Relaxed structures: Ag3SbF12

In Ag3SbF12, one F atom in 24 (site 2 of 6) was replaced by O or Cl. All runs used one cell of 32 atoms, in which the atoms and the lattice relaxed.

Ag3SbF12 (P-1), relaxed in r2SCAN:
{"group": "P-1", "cell": {"a": 5.346, "b": 5.706, "c": 7.914, "alpha": 80.77, "beta": 86.22, "gamma": 87.68}, "sites": [["Ag", "1a", 0, 0, 0], ["Ag", "1b", 0, 0, 0.5], ["Ag", "1e", 0.5, 0.5, 0], ["F", "2i", 0.087, 0.0069, 0.7521], ["F", "2i", 0.1867, 0.6628, 0.0665], ["F", "2i", 0.2268, 0.3609, 0.4145], ["F", "2i", 0.307, 0.5212, 0.7051], ["F", "2i", 0.3395, 0.1978, 0.0512], ["F", "2i", 0.3767, 0.8087, 0.4078], ["Sb", "1h", 0.5, 0.5, 0.5]]}

Ag3SbF12 (P-1), relaxed in r2SCAN+rVV10:
{"group": "P-1", "cell": {"a": 5.215, "b": 5.667, "c": 7.819, "alpha": 78.48, "beta": 85.72, "gamma": 87.14}, "sites": [["Ag", "1a", 0, 0, 0], ["Ag", "1b", 0, 0, 0.5], ["Ag", "1e", 0.5, 0.5, 0], ["F", "2i", 0.1021, 0.0113, 0.7503], ["F", "2i", 0.175, 0.6534, 0.0722], ["F", "2i", 0.2215, 0.3689, 0.4111], ["F", "2i", 0.2945, 0.526, 0.7046], ["F", "2i", 0.3494, 0.1891, 0.062], ["F", "2i", 0.3849, 0.8168, 0.3969], ["Sb", "1h", 0.5, 0.5, 0.5]]}

O substituting for F (site 2 of 6) in Ag3SbF12 (P-1), 1 in 24, spin-polarized, relaxed in r2SCAN:
32
Lattice="-5.0915 5.5884 -0.0479 -5.5072 -5.8721 -0.2832 0.2515 -4.5322 7.6603" pbc="T T T"
Ag -2.792 -2.904 -0.137
F -8.813 1.031 0.216
O -4.409 -1.928 0.368
F -3.372 1.131 0.365
F -4.192 3.749 0.496
F -5.984 -5.619 1.685
F -5.693 0.085 1.843
F -6.84 -2.805 2.012
F -1.54 -2.689 2.169
F -9.305 -3.425 2.86
F -8.49 -0.852 2.86
F -3.996 -3.28 3.011
F -3.178 -0.728 2.999
Ag -5.28 -5.275 3.578
Sb -7.821 -2.487 3.584
Sb -2.507 -2.355 3.746
Ag -5.047 0.442 3.741
F -7.153 -4.128 4.296
F -6.341 -1.551 4.32
F -1.846 -3.987 4.479
F -1.024 -1.41 4.463
F -8.797 -2.17 5.159
F -3.491 -2.011 5.31
F -4.586 -4.95 5.468
F -4.392 0.809 5.645
F -6.146 -8.5 6.854
F -6.975 -5.893 6.957
F -6.012 -2.903 7.002
F -1.616 -5.777 7.134
Ag -7.804 -7.581 7.352
Ag -5.001 -4.694 7.482
Ag 0.233 -4.521 7.658

O substituting for F (site 2 of 6) in Ag3SbF12 (P-1), 1 in 24, spin-polarized, relaxed in PBEsol:
32
Lattice="-5.1371 5.4893 -0.0495 -5.6231 -5.827 -0.1095 0.1033 -4.5893 7.8546" pbc="T T T"
Ag -8.215 -3.05 -0.134
Ag -5.32 -0.213 -0.071
Ag -2.882 -2.845 -0.046
Ag -0.025 0.023 0.006
F -9.01 0.989 0.219
O -4.512 -1.911 0.408
F -3.472 1.107 0.353
F -4.221 3.719 0.515
F -5.986 -5.558 1.863
F -5.735 0.017 1.901
F -7.056 -2.868 2.195
F -1.683 -2.729 2.259
F -9.516 -3.489 3.11
F -8.673 -0.897 3.099
F -4.148 -3.295 3.183
F -3.255 -0.726 3.172
Ag -5.437 -5.299 3.837
Sb -8 -2.555 3.802
Sb -2.61 -2.398 3.874
Ag -5.165 0.347 3.869
F -7.333 -4.217 4.507
F -6.485 -1.635 4.51
F -1.963 -4.066 4.572
F -1.076 -1.491 4.558
F -8.951 -2.242 5.405
F -3.553 -2.057 5.478
F -4.844 -5.007 5.81
F -4.707 0.653 5.852
F -6.486 -8.593 7.189
F -7.24 -5.97 7.341
F -6.268 -3.078 7.346
F -1.752 -5.811 7.491

O substituting for F (site 2 of 6) in Ag3SbF12 (P-1), 1 in 24, spin-polarized, relaxed in r2SCAN+rVV10:
32
Lattice="-4.9831 5.5362 0.0083 -5.4012 -5.8311 -0.3742 0.2692 -4.3935 7.4645" pbc="T T T"
Ag -7.896 -3.025 -0.369
Ag -2.732 -2.895 -0.179
O -4.365 -1.968 0.334
F -8.583 0.969 0.276
F -3.244 1.087 0.41
F -4.168 3.663 0.525
F -5.933 -5.581 1.573
F -5.643 0.081 1.798
F -6.632 -2.784 1.917
F -1.446 -2.655 2.101
F -9.121 -3.353 2.697
F -8.279 -0.8 2.697
F -3.928 -3.194 2.874
F -3.086 -0.663 2.856
Ag -5.16 -5.191 3.42
Sb -7.647 -2.43 3.459
Sb -2.451 -2.281 3.646
Ag -4.939 0.488 3.66
F -7.018 -4.068 4.206
F -6.18 -1.505 4.229
F -1.826 -3.906 4.418
F -0.983 -1.347 4.399
F -8.659 -2.08 5.005
F -3.473 -1.903 5.178
F -4.405 -4.83 5.273
F -4.219 0.909 5.521
F -5.934 -8.267 6.602
F -6.873 -5.704 6.681
F -5.813 -2.761 6.785
F -1.599 -5.612 6.852
Ag -4.866 -4.57 7.269
Ag 0.246 -4.375 7.459

Cl substituting for F (site 2 of 6) in Ag3SbF12 (P-1), 1 in 24, relaxed in r2SCAN:
32
Lattice="-5.277 5.6727 -0.0076 -5.5799 -5.8368 -0.1775 0.2002 -4.6018 7.8184" pbc="T T T"
F -8.809 0.969 0.096
F -3.529 1.195 0.498
F -4.24 3.871 0.502
Cl -4.665 -2.088 0.599
F -5.859 -5.538 1.741
F -5.883 0.306 1.801
F -7.145 -2.715 2.136
F -1.73 -2.674 2.289
F -9.579 -3.289 3.109
F -8.708 -0.738 3.094
F -3.331 -0.723 3.243
F -4.143 -3.311 3.264
Ag -5.427 -5.285 3.775
Sb -8.039 -2.388 3.764
Ag -5.26 0.549 3.814
Sb -2.627 -2.361 3.917
F -7.362 -4.036 4.433
F -6.5 -1.478 4.412
F -1.927 -3.997 4.587
F -1.104 -1.424 4.56
F -8.931 -2.06 5.391
F -3.545 -2.057 5.531
F -4.868 -4.948 5.773
F -4.751 0.798 5.829
F -6.446 -8.684 7.096
F -7.155 -5.993 7.127
F -6.064 -2.783 7.109
F -1.655 -5.847 7.479
Ag -10.622 -4.764 7.603
Ag -5.267 -4.605 7.688
Ag -7.763 -1.903 7.692
Ag -2.449 -1.783 7.809

Cl substituting for F (site 2 of 6) in Ag3SbF12 (P-1), 1 in 24, relaxed in PBEsol:
32
Lattice="-5.3647 5.6853 -0.1383 -5.6739 -5.8466 -0.0276 0.1906 -4.8039 8.0188" pbc="T T T"
F -9.053 0.996 0.044
F -3.647 1.206 0.32
F -4.321 3.89 0.329
Cl -4.725 -2.064 0.632
F -5.912 -5.596 1.93
F -5.922 0.293 1.851
F -7.277 -2.775 2.212
F -1.788 -2.695 2.352
F -9.679 -3.47 3.239
F -8.914 -0.868 3.222
F -3.452 -0.792 3.347
F -4.187 -3.417 3.35
Sb -8.153 -2.506 3.87
Ag -5.365 0.46 3.871
Ag -5.485 -5.386 3.955
Sb -2.68 -2.426 3.999
F -7.391 -4.144 4.518
F -6.629 -1.535 4.495
F -1.165 -1.45 4.636
F -1.917 -4.06 4.655
F -9.027 -2.233 5.526
F -3.581 -2.172 5.641
F -4.931 0.643 5.892
F -5.009 -5.151 5.972
F -6.244 -3.042 7.319
F -6.558 -8.897 7.513
F -7.234 -6.197 7.528
F -1.662 -6.096 7.782
Ag -5.365 -4.817 7.913
Ag -7.935 -2.111 7.853
Ag -2.507 -1.976 7.944
Ag -5.166 0.87 7.866

Cl substituting for F (site 2 of 6) in Ag3SbF12 (P-1), 1 in 24, relaxed in r2SCAN+rVV10:
32
Lattice="-5.1242 5.616 0.0958 -5.4265 -5.7894 -0.2825 0.1925 -4.4153 7.6099" pbc="T T T"
F -8.478 0.921 0.148
Cl -4.585 -2.114 0.541
F -3.375 1.16 0.659
F -4.128 3.818 0.667
F -5.767 -5.44 1.6
F -5.779 0.279 1.776
F -6.921 -2.675 2.089
F -1.612 -2.664 2.204
F -9.395 -3.15 2.988
F -8.442 -0.623 2.967
F -4.061 -3.209 3.137
F -3.162 -0.654 3.093
Ag -5.327 -5.152 3.62
Sb -7.856 -2.282 3.68
Ag -5.083 0.581 3.75
Sb -2.53 -2.301 3.811
F -7.247 -3.935 4.396
F -6.311 -1.414 4.37
F -1.899 -3.948 4.513
F -1 -1.393 4.473
F -8.787 -1.902 5.275
F -3.482 -1.936 5.394
F -4.672 -4.747 5.574
F -4.517 0.89 5.737
F -6.269 -8.46 6.712
F -7.017 -5.79 6.762
F -5.796 -2.549 6.934
F -1.649 -5.588 7.19
Ag -10.302 -4.576 7.383
Ag -5.118 -4.419 7.472
Ag -7.521 -1.731 7.521
Ag -2.383 -1.63 7.655
